Relaxed structures: amorphous SiO2/HfO2 with an oxide layer of 50% Li and 50% Nd

Each slab has the added oxide between SiO2 below and HfO2 above. Learned potentials melted, quenched and relaxed it. DFT then relaxed only its middle, for up to 12 steps.

A slab (Hf24Li4Nd4O104Si24), relaxed in r2SCAN:
160
Lattice="10.5 0 0 0 10.5 0 0 0 28" pbc="T T F"
O 1.223 1.496 5.112
O 0.797 4.043 5.105
O 8.543 4.627 5.081
O 10.306 6.548 5.103
O 5.775 4.204 5.342
O 3.434 2.932 5.397
O 0.224 9.252 5.441
Si 10.056 5 5.586
Si 1.808 2.898 5.721
Si 1.114 0.074 5.894
Si 7.151 4.893 5.905
O 6.842 6.506 5.937
O 2.092 7.518 5.933
O 2.669 10.062 5.947
Si 0.482 7.724 5.985
O 4.549 8.046 6.243
Si 4.738 3.371 6.299
Si 3.081 8.616 6.581
Si 5.918 7.465 6.874
O 5.706 2.26 7.07
O 10.038 4.964 7.217
O 0.391 0.531 7.262
O 8.363 1.619 7.447
O 1.788 3.089 7.359
O 7.397 4.171 7.352
O 6.677 8.809 7.356
O 4.088 4.281 7.496
O 0.072 7.45 7.561
Si 7.131 2.637 7.836
Si 9.507 0.617 8.069
O 2.691 8.867 8.146
Si 2.647 4.184 8.231
O 1.87 5.605 8.221
Si 0.286 5.98 8.241
O 5.611 6.534 8.167
O 8.942 9.605 8.174
Si 7.537 9.067 8.702
Li 6.634 5.33 8.999
O 4.417 10.392 9.367
O 6.967 10.438 9.423
O 7.071 2.823 9.451
Li 4.223 7.128 9.463
Si 2.967 9.7 9.516
O 9.883 1.08 9.572
O 1.934 0.438 9.76
O 2.893 3.622 9.763
O 10.392 6.033 9.775
O 7.447 7.906 9.844
Si 5.665 0.016 10.366
Si 0.456 0.257 10.48
O 5.333 4.145 10.714
O 3.336 6.033 10.727
O 2.959 8.614 10.66
Si 6.317 2.848 10.89
Si 3.747 4.535 10.884
O 0.148 9.268 10.878
O 5.506 1.459 11.094
Li 2.254 2.282 11.094
Nd 1.224 7.29 11.199
Si 6.951 8.096 11.41
O 5.816 9.307 11.419
O 0.692 1.315 11.726
O 6.15 6.784 11.978
O 7.284 3.005 12.165
O 3.246 3.873 12.284
O 8.155 8.44 12.373
Si 0.398 1.634 13.276
O 9.509 2.452 13.443
Si 7.867 2.296 13.542
Si 5.61 6.627 13.529
O 1.866 7.926 13.497
O 1.551 2.681 13.745
O 4.456 7.775 13.704
O 7.405 0.791 13.773
O 5.042 5.063 13.767
Si 3.707 4.037 13.858
O 10.389 5.755 14.243
Si 3.193 8.628 14.218
O 3.339 10.249 14.222
O 0.621 0.451 14.352
Li 5.367 0.671 14.432
O 4.153 2.57 14.404
Nd 7.947 9.013 14.453
O 6.762 6.795 14.639
O 7.693 3.267 14.836
O 2.771 4.8 14.931
Hf 2.409 1.413 15.108
Hf 0.901 7.078 15.104
Nd 9.966 3.975 15.588
O 10.037 8.455 15.63
O 6.014 9.66 15.551
O 2.753 8.279 15.782
Nd 6.321 4.63 16.029
O 1.604 2.843 16.495
O 4.048 0.808 16.772
O 8.399 5.244 16.82
O 1.104 5.825 16.786
O 4.437 5.96 16.812
O 1.266 0.337 16.885
O 4.531 3.408 16.944
Hf 2.902 4.519 17.021
O 8.265 10.39 17.146
Hf 6.318 9.523 17.41
Hf 10.143 9.501 17.403
Hf 2.963 9.659 17.358
O 6.804 7.661 17.793
O 9.792 2.598 17.869
O 6.651 2.669 18.006
O 1.433 8.57 18.115
O 4.516 8.717 18.153
O 9.59 7.816 18.323
Hf 1.182 1.822 18.393
Hf 4.623 1.998 18.362
Hf 8.217 6.297 18.443
Hf 8.19 1.563 18.481
Hf 4.869 6.769 18.501
Hf 0.942 6.716 18.61
O 2.796 3.053 18.706
O 2.883 5.843 18.887
O 10.053 0.303 19.018
O 2.862 0.438 19.011
O 6.299 0.36 18.963
O 6.379 5.49 19.01
O 9.969 5.42 19.09
O 4.652 1.549 20.643
O 8.157 1.549 20.644
O 1.145 1.552 20.649
O 4.661 6.804 20.649
O 1.155 6.805 20.657
O 8.155 6.802 20.652
O 1.152 4.279 20.847
O 4.655 4.276 20.834
O 8.155 4.274 20.843
O 1.15 9.524 20.849
O 4.651 9.524 20.843
O 8.155 9.521 20.845
Hf 2.901 0.141 21.132
Hf 6.404 0.138 21.126
Hf 9.901 0.141 21.133
Hf 2.906 5.394 21.133
Hf 6.405 5.393 21.131
Hf 9.903 5.394 21.139
Hf 1.151 2.806 22.233
Hf 4.653 2.806 22.225
Hf 8.152 2.801 22.23
Hf 1.152 8.057 22.243
Hf 4.654 8.055 22.236
Hf 8.153 8.054 22.239
O 2.901 1.514 22.6
O 6.404 1.51 22.595
O 9.899 1.511 22.606
O 2.911 6.763 22.608
O 6.404 6.76 22.609
O 9.902 6.762 22.615
O 2.906 3.954 22.655
O 6.4 3.952 22.656
O 9.901 3.953 22.663
O 2.902 9.206 22.663
O 6.402 9.204 22.659
O 9.901 9.205 22.667

A slab (Hf24Li4Nd4O104Si24), relaxed in r2SCAN:
160
Lattice="10.5 0 0 0 10.5 0 0 0 28" pbc="T T F"
O 4.267 8.167 5.029
O 5.078 5.465 5.083
O 4.216 2.88 5.158
O 3.462 0.288 5.272
O 9.48 2.924 5.47
O 6.843 3.628 5.522
O 1.594 2.156 5.552
Si 5.203 6.975 5.709
O 1.657 8.867 5.668
Si 3.172 1.799 5.829
Si 5.261 3.991 5.783
O 6.788 7.422 5.811
Si 3.259 9.254 5.78
O 10.28 0.239 5.905
O 8.656 5.58 5.992
O 9.494 8.159 6.041
Si 0.085 1.847 6.101
Si 8.335 3.964 6.096
Si 0.212 9.227 6.392
Si 8.275 7.118 6.473
O 4.516 6.729 7.148
O 3.427 1.845 7.44
O 4.916 3.97 7.395
O 3.715 9.208 7.35
O 0.013 2.103 7.702
O 8.313 3.641 7.677
O 0.502 9.185 8.01
O 8.092 7.309 8.093
Si 3.869 7.798 8.148
Si 4.4 2.756 8.368
Si 9.313 2.744 8.571
O 2.362 7.375 8.576
O 5.733 1.923 8.763
Si 1.036 8.135 9.135
O 10.414 6.985 9.166
O 8.373 1.621 9.268
Li 1.328 0.455 9.492
O 3.631 3.319 9.634
O 10.029 3.71 9.643
Si 8.844 7.17 9.553
O 4.591 8.008 9.579
Si 6.9 2.076 9.932
O 8.468 8.444 10.398
O 1.151 9.101 10.41
O 6.952 3.51 10.54
O 1.551 1.896 10.575
O 8.703 5.802 10.559
Si 2.884 2.627 10.902
Si 9.92 4.718 10.869
O 6.7 0.913 11.105
O 0.872 5.454 11.07
Si 4.293 7.834 11.141
Li 6.8 5.077 11.226
O 3.909 1.508 11.59
O 3.16 6.727 11.642
O 5.723 7.341 11.704
Nd 9.747 9.625 11.771
O 2.923 3.965 11.906
O 3.78 9.201 11.905
Si 2.191 5.402 11.964
O 9.738 3.927 12.316
Si 3.938 0.22 12.525
O 10.07 1.215 12.568
Si 6.781 0.914 12.716
O 10.301 7.797 13.04
Si 10.261 2.629 13.179
Si 6.148 6.949 13.229
O 5.34 0.234 13.34
O 6.166 5.364 13.286
O 7.782 10.266 13.256
O 6.909 2.296 13.484
O 2.716 0.268 13.631
O 1.886 5.59 13.566
O 7.665 7.454 13.55
O 1.389 2.703 13.739
Si 9.211 7.419 14.123
Nd 2.755 7.724 14.208
O 5.22 7.873 14.212
Si 2.129 1.448 14.573
O 9.53 2.833 14.64
Nd 7.462 4.054 14.6
O 9.467 6 14.889
Hf 2.581 4.264 15.018
O 3.382 2.361 15.132
O 1.345 9.081 15.112
Nd 6.762 9.398 15.106
O 9.02 8.712 15.168
O 3.816 5.815 15.255
O 1.015 1.084 15.733
O 1.057 4.169 16.292
Hf 10.454 9.581 16.259
O 6.152 3.586 16.495
Hf 10.052 2.429 16.558
O 7.871 6.935 16.731
O 6.177 0.546 16.791
O 9.019 0.713 16.828
O 8.774 4.009 16.941
Hf 9.599 5.961 16.94
O 2.86 7.626 16.865
O 3.482 0.53 17.047
O 3.569 4.098 17.03
Hf 4.695 2.155 17.142
O 0.086 7.673 17.114
Hf 4.316 6.223 17.178
O 5.46 7.97 17.333
Li 4.083 9.244 17.416
O 0.776 2.404 18.23
O 0.718 9.729 18.16
Hf 7.48 0.718 18.307
Hf 7.07 3.994 18.309
Hf 2.014 4.097 18.333
O 5.853 5.63 18.434
Hf 7.032 7.403 18.414
Hf 1.656 7.695 18.425
Hf 2.112 0.614 18.459
O 0.574 5.552 18.457
O 5.986 2.274 18.691
O 7.942 9.29 18.769
O 3.276 2.372 18.895
O 8.532 2.427 18.911
O 8.438 5.708 18.902
O 3.096 5.948 18.851
Li 9.802 4.042 18.953
O 3.055 9.281 18.996
O 1.943 0.575 20.553
O 7.193 0.572 20.554
O 1.943 4.073 20.555
O 7.191 4.075 20.555
O 1.943 7.574 20.553
O 7.193 7.57 20.553
O 4.471 0.575 20.754
O 9.723 0.571 20.753
O 4.471 4.077 20.754
O 9.721 4.069 20.754
O 4.472 7.575 20.752
O 9.721 7.572 20.751
Hf 3.36 2.325 21.038
Hf 8.61 2.32 21.039
Hf 3.36 5.826 21.039
Hf 8.611 5.821 21.038
Hf 3.36 9.324 21.038
Hf 8.611 9.323 21.038
Hf 0.699 0.57 22.141
Hf 5.946 0.573 22.141
Hf 0.697 4.069 22.141
Hf 5.945 4.074 22.142
Hf 0.696 7.57 22.14
Hf 5.948 7.573 22.14
O 1.994 2.322 22.511
O 7.241 2.322 22.51
O 1.994 5.824 22.512
O 7.245 5.825 22.513
O 1.994 9.322 22.511
O 7.243 9.325 22.51
O 4.8 2.326 22.566
O 10.053 2.32 22.566
O 4.803 5.827 22.565
O 10.054 5.821 22.563
O 4.802 9.323 22.565
O 10.053 9.321 22.565

A slab (Hf24Li4Nd4O104Si24), relaxed in r2SCAN:
160
Lattice="10.5 0 0 0 10.5 0 0 0 29" pbc="T T F"
O 6.141 0.869 5.469
O 5.346 5.989 5.648
O 4.824 8.987 5.59
O 6.362 3.542 5.696
O 8.602 1.873 5.756
O 3.577 0.885 6.09
Si 7.016 2.098 6.096
Si 4.957 0.007 6.197
O 0.947 1.643 6.23
O 10.083 3.88 6.219
O 1.465 5.712 6.324
O 9.335 6.486 6.28
Si 5.143 7.518 6.257
Si 9.977 2.309 6.565
Si 5.979 4.816 6.626
O 6.708 7.78 6.738
Si 10.425 5.354 6.776
Si 2.174 0.802 6.91
O 1.809 9.721 6.882
O 3.753 7.246 7.12
Si 7.979 6.825 7.156
O 7.331 5.355 7.345
Si 2.366 6.455 7.474
O 6.782 2.084 7.709
O 5.356 10.391 7.795
O 5.014 4.557 7.906
O 1.222 7.476 8.02
O 9.706 1.882 8.112
Si 1.21 9.049 8.229
O 10.347 5.186 8.391
O 2.41 1.189 8.506
O 8.545 7.534 8.475
O 10.334 9.829 8.505
Si 6.513 0.741 8.566
O 2.702 5.34 8.601
O 7.905 10.429 8.585
Si 9.359 0.531 8.946
Si 4.13 4.897 9.223
O 2.071 9.383 9.592
O 4.896 6.207 9.78
Si 2.406 0.429 9.932
Si 9.847 4.691 9.868
O 6.16 1.197 10.089
O 8.561 3.794 10.125
Si 8.647 7.53 10.101
O 3.987 3.828 10.405
O 9.201 0.946 10.476
O 9.522 6.173 10.54
O 7.071 7.652 10.528
O 0.594 3.886 10.648
O 3.761 0.405 10.79
O 1.279 1.168 10.835
Si 5.771 6.787 10.993
O 9.383 8.634 11.003
Si 5.188 0.828 11.369
Li 10.138 10.27 11.542
Si 1.033 2.628 11.582
Nd 7.925 2.407 11.724
O 6.511 5.492 11.713
O 4.847 7.666 11.925
Si 3.945 3.463 12.001
Li 10.334 7.178 11.975
Li 7.874 9.669 11.954
O 5.09 2.285 12.126
O 2.46 2.908 12.279
O 5.958 10.336 12.325
O 10.425 2.364 12.741
O 8.747 0.531 13.08
O 4.232 4.567 13.109
O 8.589 6.497 13.143
Si 7.192 5.635 13.173
O 7.596 4.112 13.608
O 0.576 6.906 13.763
Nd 5.076 8.68 13.846
Si 9.981 1.17 13.911
O 6.181 6.5 14.11
O 0.603 0.072 14.265
Si 9.659 6.512 14.388
O 3.521 7.267 14.743
Hf 4.408 5.492 14.835
O 9.496 2.101 15.17
O 9.339 7.941 15.229
Nd 1.504 8.57 15.189
O 6.651 2.172 15.324
O 9.395 5.283 15.374
O 6.793 9.028 15.384
Hf 8.029 3.482 15.544
O 3.462 10.002 15.794
O 6.04 4.829 16.033
O 3.113 4.777 16.128
Si 8.084 8.424 16.102
Nd 6.32 0.517 16.674
O 8.567 9.618 17.113
O 1.31 7.228 17.24
Li 9.841 5.509 17.263
O 7.792 7.271 17.251
O 0.938 9.755 17.307
Hf 2.782 0.406 17.38
O 4.419 1.622 17.436
O 8.185 1.691 17.538
O 1.153 1.767 17.492
O 8.223 4.378 17.601
Hf 2.556 5.684 17.74
Hf 6.484 5.671 17.719
O 4.622 6.668 17.664
Hf 9.929 0.623 17.805
O 0.783 4.696 18.15
O 6.242 9.346 18.633
O 3.117 9.432 18.708
Hf 1.041 8.333 18.907
Hf 7.895 2.963 19.027
Hf 1.29 3.056 19.04
O 3.122 4.146 18.976
O 6.099 4.154 18.974
Hf 4.667 8.155 19.038
Hf 8.132 8.454 19.048
Hf 4.585 2.766 19.061
O 9.8 9.785 19.307
O 9.871 2.082 19.427
O 9.817 7.199 19.386
O 2.841 1.651 19.534
O 6.358 1.704 19.524
O 2.722 7.021 19.506
O 6.502 6.967 19.531
O 4.597 2.945 21.149
O 8.105 2.942 21.148
O 1.102 8.191 21.146
O 4.597 8.194 21.146
O 8.105 8.192 21.144
O 1.103 2.942 21.151
O 1.106 0.415 21.341
O 4.605 0.419 21.34
O 8.106 0.417 21.342
O 1.108 5.664 21.342
O 4.605 5.668 21.341
O 8.107 5.666 21.336
Hf 2.855 1.536 21.634
Hf 6.356 1.534 21.632
Hf 9.857 1.533 21.634
Hf 2.855 6.785 21.632
Hf 6.357 6.784 21.627
Hf 9.857 6.783 21.629
Hf 1.106 4.198 22.735
Hf 4.605 4.201 22.733
Hf 8.107 4.2 22.729
Hf 1.105 9.447 22.731
Hf 8.106 9.446 22.729
Hf 4.604 9.45 22.73
O 2.854 2.909 23.106
O 6.354 2.909 23.1
O 9.856 2.906 23.104
O 2.853 8.158 23.102
O 6.355 8.158 23.095
O 9.855 8.155 23.099
O 2.856 0.1 23.16
O 6.355 0.098 23.159
O 9.856 0.096 23.161
O 6.358 5.349 23.156
O 9.854 5.349 23.158
O 2.858 5.351 23.162

A slab (Hf24Li4Nd4O104Si24), relaxed in r2SCAN:
160
Lattice="10.5 0 0 0 10.5 0 0 0 28" pbc="T T F"
O 1.266 4.502 5.104
O 0.423 7.21 5.213
O 9.204 5.132 5.281
O 2.024 1.841 5.43
O 6.231 4.824 5.469
O 7.524 7.031 5.538
O 1.295 9.807 5.498
O 6.347 9.361 5.619
Si 0.225 5.643 5.669
O 9.134 9.117 5.653
O 3.734 3.728 5.813
Si 2.143 3.384 5.934
Si 7.704 5.474 5.876
Si 0.193 8.676 5.938
O 3.873 10.435 6.021
Si 7.675 8.526 6.1
Si 2.305 0.413 6.163
Si 4.957 4.532 6.498
Si 5.14 9.681 6.695
O 4.251 5.845 7.136
O 0.579 5.734 7.263
O 7.866 5.01 7.424
O 4.654 8.32 7.434
O 1.551 3.405 7.475
O 0.396 8.59 7.529
O 2.048 0.667 7.747
O 5.615 3.677 7.715
O 7.579 8.41 7.725
O 5.914 10.472 7.896
O 7.849 2.363 8.164
Si 7.139 3.821 8.244
Si 4.088 7.032 8.224
Si 1.022 4.642 8.387
O 2.556 7.418 8.574
Si 7.001 9.549 8.719
Si 1.189 8.236 8.878
O 8.242 10.487 9.146
O 10.389 3.899 9.331
Si 1.941 0.694 9.353
O 2.039 5.264 9.527
Si 7.716 1.486 9.552
O 4.827 6.931 9.649
O 0.043 7.525 9.648
O 1.511 9.622 9.747
O 7.085 4.108 9.824
O 3.382 1.203 9.932
O 0.745 1.514 10.063
O 6.662 8.708 10.085
O 6.181 1.209 10.163
O 8.554 6.186 10.325
O 4.436 9.536 10.649
Si 4.709 0.661 10.741
O 8.799 1.866 10.665
Si 5.258 8.127 10.687
Si 10.449 2.977 10.824
Si 9.811 6.976 10.921
Si 7.995 4.816 10.952
Si 1.819 5.229 11.173
O 1.462 3.677 11.38
O 9.243 4.016 11.563
Nd 9.988 10.349 11.606
O 0.502 6.105 11.66
O 9.374 8.057 11.994
O 3.047 5.831 12.05
O 7.015 5.177 12.151
O 5.108 7.491 12.168
O 4.606 1.143 12.264
O 10.475 2.081 12.37
Li 2.998 2.39 12.353
Li 8.46 2.292 12.686
Si 4.171 6.473 13.112
O 8.267 0.354 13.399
O 0.659 9.774 13.515
Si 6.579 4.64 13.637
O 6.746 3.014 13.705
O 5.026 5.191 13.673
Si 0.567 2.755 13.802
O 2.162 2.749 13.883
Nd 9.666 6.474 13.903
Nd 5.961 0.892 14.1
O 10.467 4.239 14.128
O 3.633 7.277 14.427
O 7.613 5.375 14.635
Hf 9.572 10.075 14.81
O 10.346 1.736 14.866
O 0.787 7.484 15.005
O 8.605 8.348 15.027
Hf 2.135 9.21 15.129
O 3.596 0.179 15.337
Li 2.343 3.913 15.283
Li 9.016 4.125 15.319
O 0.814 10.227 16.117
O 6.046 0.297 16.484
O 5.556 5.48 16.548
O 9.499 5.674 16.533
O 8.865 0.395 16.604
O 5.636 2.736 16.553
O 2.265 5.3 16.601
Nd 7.406 7.004 16.618
Hf 3.932 6.671 16.719
O 2.178 2.462 16.752
O 9.03 2.968 16.752
O 2.439 8.073 16.833
Hf 3.995 1.515 16.932
Hf 0.723 6.842 16.946
Hf 0.277 1.691 16.957
O 5.215 8.137 17.065
Hf 7.383 1.831 17.191
O 10.119 8.172 17.77
Hf 5.638 4.353 18.223
Hf 9.185 4.469 18.24
Hf 5.79 9.653 18.206
Hf 2.178 4.146 18.311
O 7.49 8.611 18.253
Hf 9.181 9.723 18.327
O 0.385 3.232 18.378
O 3.966 3.184 18.409
O 4.15 0.43 18.535
O 7.343 3.268 18.556
O 7.475 5.734 18.609
O 3.927 5.822 18.606
O 0.162 0.616 18.654
O 0.531 5.702 18.692
O 7.378 0.587 18.75
O 2.18 4.607 20.349
O 9.18 4.602 20.349
O 2.175 9.853 20.349
O 5.684 4.598 20.352
O 5.681 9.849 20.354
O 9.172 9.852 20.352
O 2.178 7.129 20.535
O 5.677 7.123 20.542
O 9.175 7.127 20.539
O 2.18 1.877 20.55
O 5.681 1.874 20.557
O 9.178 1.877 20.553
Hf 0.427 0.763 20.838
Hf 3.928 0.763 20.845
Hf 7.429 0.76 20.846
Hf 0.427 6.012 20.827
Hf 3.926 6.01 20.832
Hf 7.427 6.008 20.832
Hf 2.181 3.349 21.935
Hf 5.682 3.345 21.939
Hf 9.182 3.348 21.937
Hf 2.177 8.593 21.928
Hf 5.678 8.591 21.933
Hf 9.176 8.591 21.931
O 0.429 4.638 22.3
O 3.928 4.636 22.304
O 7.432 4.635 22.307
O 0.423 9.882 22.303
O 3.923 9.881 22.307
O 7.426 9.879 22.312
O 0.431 2.197 22.366
O 3.93 2.197 22.371
O 7.432 2.195 22.373
O 0.428 7.442 22.355
O 3.925 7.441 22.358
O 7.427 7.439 22.359

A slab (Hf24Li4Nd4O104Si24), relaxed in r2SCAN:
160
Lattice="10.5 0 0 0 10.5 0 0 0 29" pbc="T T F"
O 4.432 2.27 5.484
O 1.666 3.479 5.601
O 6.175 0.134 5.769
O 9.395 3.806 5.828
O 7.003 2.709 5.902
Si 5.783 1.675 6.211
Si 3.135 2.977 6.217
O 8.606 9.774 6.153
O 7.207 5.324 6.444
O 6.801 7.912 6.426
O 0.163 8.031 6.476
Si 0.353 3.848 6.552
Si 7.929 3.869 6.554
Si 7.053 9.508 6.595
O 0.58 0.2 6.709
O 3.737 4.37 6.782
O 2.503 6.864 6.929
Si 10.016 9.482 6.892
O 2.725 1.775 7.222
O 0.433 5.36 7.169
Si 6.63 6.561 7.331
Si 0.928 6.899 7.382
Si 3.577 5.791 7.528
O 5.041 6.431 7.619
Si 1.262 1.297 7.712
O 0.365 2.667 7.699
O 5.627 1.62 7.845
O 8.175 3.65 8.141
O 6.676 9.743 8.168
O 9.646 9.429 8.46
O 7.392 6.573 8.775
Si 6.426 0.661 8.903
O 0.65 7.372 8.937
O 2.892 5.455 8.959
O 1.536 0.612 9.141
O 7.923 1.244 9.166
Si 8.118 2.923 9.605
Si 10.257 8.497 9.627
O 8.93 4.886 10.03
Si 8.202 6.258 10.12
O 5.522 0.398 10.207
O 6.639 3.305 10.289
O 9.093 7.652 10.374
Si 2.979 5.575 10.598
Si 1.579 0.189 10.674
O 9.297 2.595 10.74
O 0.794 9.216 10.702
Li 10.404 4.365 10.913
O 4.387 4.694 11.035
O 3.283 7.059 11.143
O 3.104 0.158 11.19
O 1.58 5.183 11.316
Si 5.551 3.64 11.439
Si 4.612 0.667 11.493
O 0.794 1.207 11.602
O 7.314 6.325 11.573
Li 4.945 6.826 11.926
Si 9.746 1.597 11.956
O 4.834 2.24 11.957
Li 8.248 8.048 12.001
O 8.853 0.299 12.166
Nd 1.353 7.327 12.597
O 6.425 4.192 12.74
O 9.175 4.783 12.658
O 5.122 10.378 12.797
Si 7.668 5.284 12.862
O 9.869 8.213 12.941
O 7.199 8.897 13.181
O 9.857 2.313 13.396
O 4.846 7.678 13.552
Si 5.676 9.04 13.633
Hf 9.021 9.738 13.908
O 1.862 3.832 13.987
Hf 10.452 4.052 14.105
O 2.274 8.665 14.269
O 7.675 5.976 14.356
O 2.501 0.895 14.635
Nd 5.939 1.646 14.733
O 10.317 6.089 14.769
O 7.77 0.261 15.141
O 0.211 10.044 15.121
Si 1.837 9.99 15.117
O 5.444 9.607 15.157
Si 8.844 6.631 15.318
O 8.581 8.228 15.432
Hf 2.279 2.61 15.554
O 7.325 3.113 15.601
Nd 3.93 7.621 15.806
O 4.184 2.97 15.925
O 0.351 3.553 16.026
O 4.62 5.548 16.189
Li 0.561 5.474 16.538
O 2.286 9.65 16.673
Hf 7.066 9.568 16.656
O 9.105 6.307 16.932
Si 4.43 4.227 17.047
O 6.136 0.976 17.085
O 1.904 6.774 17.092
O 5.895 7.908 17.072
Nd 0.22 8.43 17.126
O 1.74 1.761 17.356
O 9.111 1.583 17.5
Hf 7.347 2.8 17.5
O 8.758 9.405 17.725
O 3.04 4.347 17.907
Hf 0.068 2.913 17.966
O 5.64 3.714 17.986
O 8.664 4.003 18.388
O 0.48 4.728 18.657
Hf 2.294 0.31 18.761
O 4.05 9.709 18.766
Hf 2.157 5.899 18.858
O 6.65 9.607 18.906
O 0.527 9.847 18.882
Hf 5.441 0.738 19.035
Hf 9.097 5.86 18.977
Hf 5.606 7.904 18.993
Hf 9.174 0.306 19.052
O 7.35 6.918 19.445
O 3.817 6.994 19.426
O 0.238 7.056 19.38
O 7.323 1.632 19.456
O 0.255 1.728 19.545
O 3.706 1.675 19.462
O 2.055 0.46 21.119
O 5.557 0.464 21.119
O 9.063 0.46 21.12
O 2.054 5.71 21.12
O 5.553 5.713 21.118
O 9.063 5.712 21.12
O 2.055 2.988 21.316
O 5.551 2.991 21.312
O 9.052 2.989 21.317
O 2.051 8.238 21.319
O 5.551 8.24 21.316
O 9.049 8.238 21.318
Hf 0.303 1.875 21.603
Hf 3.803 1.877 21.603
Hf 7.301 1.879 21.604
Hf 0.301 7.125 21.606
Hf 3.8 7.128 21.605
Hf 7.299 7.127 21.606
Hf 2.054 4.462 22.704
Hf 5.552 4.463 22.703
Hf 9.055 4.462 22.704
Hf 2.052 9.713 22.705
Hf 5.552 9.713 22.704
Hf 9.052 9.712 22.705
O 0.304 0.506 23.077
O 3.802 0.508 23.076
O 7.304 0.507 23.074
O 0.304 3.316 23.127
O 3.804 3.316 23.129
O 7.3 3.317 23.129
O 0.305 5.757 23.079
O 3.802 5.758 23.077
O 7.303 5.756 23.075
O 0.3 8.566 23.13
O 3.803 8.568 23.13
O 7.298 8.566 23.132

A slab (Hf24Li4Nd4O104Si24), relaxed in r2SCAN:
160
Lattice="10.5 0 0 0 10.5 0 0 0 29" pbc="T T F"
O 7.487 4.775 5.434
O 4.785 4.361 5.543
O 6.222 2.207 5.706
O 2.153 3.563 5.903
O 9.976 4.324 5.867
O 9.567 6.902 5.899
Si 6.265 3.812 5.992
O 1.538 8.068 6.119
O 0.274 1.742 6.193
Si 8.825 5.439 6.197
O 9.984 9.557 6.288
O 6.051 10.086 6.266
O 8.296 1.01 6.359
Si 0.625 3.317 6.437
Si 3.409 4.463 6.426
O 2.889 5.972 6.448
O 4.306 8.141 6.523
Si 10.488 8.053 6.637
Si 6.728 1.001 6.69
Si 9.77 0.587 6.78
Si 2.859 7.511 6.887
Si 5.507 8.925 7.269
O 6.395 3.799 7.613
O 8.242 5.737 7.683
O 6.797 7.999 7.707
O 0.604 3.731 7.991
O 3.838 4.085 7.96
O 6.477 1.127 8.318
O 0.049 7.833 8.289
O 9.853 0.628 8.387
Si 7.15 6.618 8.5
O 2.609 7.785 8.471
Si 5.287 4.387 8.622
O 4.895 9.647 8.587
O 5.663 5.964 8.688
Si 1.286 8.126 9.318
Si 5.712 0.224 9.504
Si 0.493 3.433 9.587
O 1.195 9.696 9.731
Si 0.178 0.453 9.764
Li 7.452 2.965 9.94
O 0.929 1.895 9.986
O 7.675 6.887 9.96
O 5.406 3.75 10.084
O 9.498 3.657 10.188
O 4.547 0.938 10.328
O 1.377 4.449 10.446
O 6.926 10.236 10.496
O 1.365 7.122 10.568
O 9.523 0.241 10.84
O 3.615 5.514 10.882
Si 2.011 5.766 11.189
Si 4.446 4.2 11.356
Si 8.015 6.955 11.533
Si 8.227 10.023 11.485
O 7.525 3.631 11.641
O 3.493 2.932 11.655
Si 9.001 4.203 11.731
O 8.543 8.463 11.722
O 9.152 5.833 11.77
Si 4.046 1.325 11.867
O 2.754 0.669 12.495
O 6.748 6.676 12.477
O 5.362 1.354 12.747
O 5.298 4.435 12.7
O 1.757 5.685 12.747
O 8.133 0.234 12.928
Nd 1.336 2.583 13.04
O 9.709 3.624 13.05
Si 5.802 5.816 13.497
Nd 6.978 2.505 13.638
O 4.449 6.604 13.738
O 0.163 0.858 13.805
Si 9.258 0.249 14.234
Li 2.326 10.292 14.317
Hf 2.501 6.557 14.486
Li 4.565 8.321 14.598
O 2.653 8.423 14.587
O 6.608 5.179 14.749
O 9.503 9.285 14.839
O 1.698 3.703 14.866
O 8.359 1.295 15.11
O 5.955 2.475 15.677
O 3.099 0.958 15.802
Nd 10.042 4.534 15.819
O 0.82 6.552 15.771
O 5.781 7.597 15.898
Nd 3.716 3.208 16.086
O 8.667 6.671 16.087
O 3.248 5.749 16.188
Hf 9.949 8.084 16.378
Hf 6.783 5.873 16.737
O 6.575 10.066 16.652
Hf 7.114 1.431 16.867
Si 5.856 8.691 17.085
O 8.206 4.518 17.394
O 9.014 2.003 17.451
O 5.307 4.67 17.51
Hf 3.131 0.336 17.649
O 1.038 4.342 17.564
O 9.026 9.492 17.594
O 1.275 9.738 17.57
Hf 1.975 6.092 17.654
O 4.429 9.172 17.66
O 4.15 2.062 18.102
O 6.769 7.682 18.135
O 1.539 1.698 18.192
O 0.315 7.315 18.178
Hf 10.288 0.673 18.274
O 6.72 2.287 18.689
O 2.824 7.222 19.04
Hf 8.411 3.435 19.188
Hf 5.079 3.56 19.169
Hf 1.462 8.626 19.345
Hf 8.162 8.758 19.3
Hf 1.178 3.33 19.357
O 3.048 4.324 19.55
Li 4.345 8.475 19.519
O 10.02 2.041 19.718
O 2.932 9.969 19.712
O 6.857 9.982 19.717
O 6.748 4.594 19.809
O 10.099 4.597 19.76
O 10.103 9.729 19.797
O 1.365 3.409 21.403
O 4.868 3.406 21.401
O 8.362 3.408 21.4
O 1.369 8.659 21.407
O 4.863 8.657 21.401
O 8.364 8.657 21.404
O 1.365 0.687 21.599
O 4.863 0.685 21.6
O 8.365 0.684 21.598
O 1.366 5.937 21.598
O 4.865 5.934 21.595
O 8.366 5.936 21.598
Hf 3.115 4.822 21.884
Hf 6.614 4.822 21.884
Hf 10.114 4.824 21.885
Hf 3.114 10.072 21.889
Hf 6.613 10.073 21.886
Hf 10.115 10.074 21.888
Hf 1.365 2.16 22.988
Hf 4.864 2.16 22.988
Hf 8.364 2.16 22.985
Hf 1.367 7.408 22.99
Hf 4.865 7.409 22.986
Hf 8.365 7.409 22.989
O 3.113 1.013 23.415
O 6.615 1.014 23.41
O 10.114 1.015 23.413
O 3.116 3.455 23.36
O 6.615 3.457 23.362
O 10.112 3.456 23.359
O 3.116 6.261 23.41
O 6.615 6.263 23.41
O 10.116 6.263 23.412
O 3.118 8.704 23.366
O 6.612 8.706 23.36
O 10.114 8.705 23.363
